ScTi3P2 (I4mm)

This crystal was derived from HfTi3P2 (I4mm; itself a constructed crystal) by replacing Hf by Sc.

Method
r2SCAN: meta-GGA DFT (our DFT code), gave the structure
PBEsol: plane-wave DFT (our DFT code), relaxed for itself
PET-OMat-S: machine-learned potential, relaxed for itself
MS-PBEl: meta-GGA DFT (VASP), relaxed for itself

Computing times, on virtual CPUs of a shared Intel Xeon server
Method | k-points | One run
r2SCAN (our DFT code) | 10×10×10 | 1.7 min on 1 CPU
PBEsol (our DFT code) | 10×10×10 | 63 s on 1 CPU
MS-PBEl (VASP) | 10×10×10 | not given
r2SCAN+SOC (our DFT code) | 10×10×10 | 2.2 min on 2 CPUs
PET-OMat-S | n/a | under 1 s on 1 CPU
One run is the wall time to compute the 6-atom cell from scratch, at fixed geometry with those k-points, plus any analysis of its bands, orbitals and charges, which differs between methods.

The formation energy's elemental references include orthorhombic P. MS-PBEl is a meta-GGA “made simple”, meant for molecules on metals. The density of states is a broadened average over interpolated bands, and can be 20% or more from the value at the Fermi level itself.

Structure
{"space_group": "I4mm (No. 107)", "abc_angstrom": [3.65, 3.65, 14.064], "angles": [90, 90, 90], "sites": [["P", "2a", 0, 0, 0.4511], ["P", "2a", 0, 0, 0.1847], ["Ti", "2a", 0, 0, 0.6416], ["Ti", "4b", 0, 0.5, 0.3157], ["Sc", "2a", 0, 0, 0.9988]]}

Properties
Property | r2SCAN | PBEsol | PET-OMat-S | MS-PBEl
Formation energy (eV/atom) | −1.183 | −1.172 | −1.082 | −1.081
Volume per atom (Å³) | 15.62 | 15.12 | 15.67 | 15.80
Bulk modulus (GPa) | 137 | 140 | 128 | n/a
Density of states at E_F (states/eV per atom) | 0.74 | 0.77 | n/a | 0.76
Shear modulus (GPa) | 84 | 83 | 78 | n/a
Debye temperature from elasticity (K) | 575 | 568 | 553 | n/a
Highest phonon at Γ (cm⁻¹) | n/a | 387 | 364 | n/a

It has no band gap in r2SCAN, and the states at the Fermi level are mainly Ti d.

Stability
At 0 K, PBEsol finds no imaginary vibration at the zone centre.